Relaxed crystal structures

NaAg2EuTe4 (I4mm), relaxed in r2SCAN+rVV10:
{"group": "I4mm", "cell": {"a": 4.414, "c": 22.299}, "sites": [["Na", "2a", 0, 0, 0], ["Ag", "4b", 0, 0.5, 0.1254], ["Eu", "2a", 0, 0, 0.7608], ["Te", "2a", 0, 0, 0.2136], ["Te", "2a", 0, 0, 0.545], ["Te", "4b", 0, 0.5, 0.375]]}

KAgTe2 (I4/mmm), relaxed in r2SCAN+rVV10:
{"group": "I4/mmm", "cell": {"a": 4.423, "c": 25.128}, "sites": [["K", "4e", 0, 0, 0.1164], ["Ag", "4d", 0, 0.5, 0.25], ["Te", "4e", 0, 0, 0.3213], ["Te", "4c", 0, 0.5, 0]]}

CsAgTe2 (I4/mmm), relaxed in r2SCAN+rVV10:
{"group": "I4/mmm", "cell": {"a": 4.461, "c": 28.282}, "sites": [["Cs", "4e", 0, 0, 0.1147], ["Ag", "4d", 0, 0.5, 0.25], ["Te", "4e", 0, 0, 0.3117], ["Te", "4c", 0, 0.5, 0]]}

CsAgTe2 (I4/mmm), relaxed in r2SCAN:
{"group": "I4/mmm", "cell": {"a": 4.495, "c": 28.769}, "sites": [["Cs", "4e", 0, 0, 0.1147], ["Ag", "4d", 0, 0.5, 0.25], ["Te", "4e", 0, 0, 0.3107], ["Te", "4c", 0, 0.5, 0]]}

Cs2AgMnTe4 (I-4m2), relaxed in r2SCAN+rVV10:
{"group": "I-4m2", "cell": {"a": 4.512, "c": 27.809}, "sites": [["Cs", "4e", 0, 0, 0.1119], ["Ag", "2c", 0, 0.5, 0.25], ["Mn", "2d", 0, 0.5, 0.75], ["Te", "4e", 0, 0, 0.3099], ["Te", "4f", 0, 0.5, 0]]}

Cs2LiAgTe4 (I-4m2), relaxed in r2SCAN:
{"group": "I-4m2", "cell": {"a": 4.478, "c": 28.829}, "sites": [["Cs", "4e", 0, 0, 0.1161], ["Ag", "2c", 0, 0.5, 0.25], ["Li", "2d", 0, 0.5, 0.75], ["Te", "4e", 0, 0, 0.3089], ["Te", "4f", 0, 0.5, 0]]}

Cs2AgCuTe4 (I-4m2), relaxed in r2SCAN:
{"group": "I-4m2", "cell": {"a": 4.451, "c": 28.402}, "sites": [["Cs", "4e", 0, 0, 0.1159], ["Ag", "2c", 0, 0.5, 0.25], ["Cu", "2d", 0, 0.5, 0.75], ["Te", "4e", 0, 0, 0.3071], ["Te", "4f", 0, 0.5, 0]]}

Cs3Ag2Te6 (I4/mmm), no spin, relaxed in r2SCAN+rVV10:
{"group": "I4/mmm", "cell": {"a": 4.474, "c": 40.727}, "sites": [["Cs", "2a", 0, 0, 0], ["Cs", "4e", 0, 0, 0.1567], ["Ag", "4d", 0, 0.5, 0.25], ["Te", "4e", 0, 0, 0.2927], ["Te", "8g", 0, 0.5, 0.0774]]}

Cs3Ag4Te6 (P4/mmm), no spin, relaxed in r2SCAN+rVV10:
{"group": "P4/mmm", "cell": {"a": 4.446, "c": 22.238}, "sites": [["Cs", "2g", 0, 0, 0.1465], ["Cs", "1d", 0.5, 0.5, 0.5], ["Ag", "4i", 0, 0.5, 0.3195], ["Te", "2h", 0.5, 0.5, 0.2403], ["Te", "2g", 0, 0, 0.3981], ["Te", "2f", 0, 0.5, 0]]}

RbAgTe2 (I4/mmm), relaxed in r2SCAN+rVV10:
{"group": "I4/mmm", "cell": {"a": 4.45, "c": 26.513}, "sites": [["Rb", "4e", 0, 0, 0.1157], ["Ag", "4d", 0, 0.5, 0.25], ["Te", "4e", 0, 0, 0.3166], ["Te", "4c", 0, 0.5, 0]]}

CsKAg3Te4 (I4/mmm), no spin, relaxed in r2SCAN+rVV10:
{"group": "I4/mmm", "cell": {"a": 4.466, "c": 56.778}, "sites": [["Cs", "4e", 0, 0, 0.057], ["K", "4e", 0, 0, 0.3132], ["Ag", "8g", 0, 0.5, 0.1241], ["Ag", "4d", 0, 0.5, 0.25], ["Te", "4e", 0, 0, 0.4065], ["Te", "4e", 0, 0, 0.155], ["Te", "4e", 0, 0, 0.2193], ["Te", "4c", 0, 0.5, 0]]}

Cs2Ag2MnTe4 (I-4m2), relaxed in r2SCAN+rVV10:
{"group": "I-4m2", "cell": {"a": 4.485, "c": 59.622}, "sites": [["Cs", "4e", 0, 0, 0.0534], ["Cs", "4e", 0, 0, 0.3155], ["Ag", "4f", 0, 0.5, 0.1173], ["Mn", "4f", 0, 0.5, 0.8825], ["Ag", "2c", 0, 0.5, 0.25], ["Ag", "2d", 0, 0.5, 0.75], ["Te", "4e", 0, 0, 0.411], ["Te", "4e", 0, 0, 0.1454], ["Te", "4e", 0, 0, 0.2209], ["Te", "4f", 0, 0.5, 0]]}
